Relaxed surfaces of Sr4Sb2O (I4/mmm)

Miller indices refer to the conventional cell with roughly a = 5.0 Å, c = 17.2 Å. A slab's termination, or an adsorbate's site, needn't be the most stable one. Unless it was free, the lattice is the bulk crystal's, which may come from another functional.

A (001) slab with H added as an adsorbate (HOSb2Sr4, net moment 0.5 μB), relaxed in r2SCAN+rVV10 with the first 5 atoms held:
8
Lattice="4.9574 0 0 0 4.9574 0 0 0 21.1886" pbc="T T F"
Sr 0 0 6.557
Sb 2.479 2.479 6.935
O 0 0 9.344
Sr 2.479 0 9.344
Sr 0 2.479 9.344
H 0.001 2.479 11.735
Sb 2.48 2.479 11.779
Sr 0 0 12.102

A (001) slab with H added as an adsorbate (HOSb2Sr4, net moment 1 μB), relaxed in r2SCAN+rVV10 with the first 5 atoms held:
8
Lattice="4.9574 0 0 0 4.9574 0 0 0 21.1886" pbc="T T F"
Sr 0 0 6.557
Sb 2.479 2.479 6.935
O 0 0 9.344
Sr 2.479 0 9.344
Sr 0 2.479 9.344
Sb 2.444 2.515 11.764
Sr 0.007 4.948 12.282
H 1.513 3.493 13.446

A (001) slab with H added as an adsorbate (HOSb2Sr4, net moment 0.2 μB), relaxed in r2SCAN+rVV10 with the first 5 atoms held:
8
Lattice="4.9574 0 0 0 4.9574 0 0 0 21.1886" pbc="T T F"
Sr 0 0 6.557
Sb 2.479 2.479 6.935
O 0 0 9.344
Sr 2.479 0 9.344
Sr 0 2.479 9.344
Sb 2.481 2.48 11.677
Sr 4.949 4.952 12.076
H 2.558 2.528 13.47
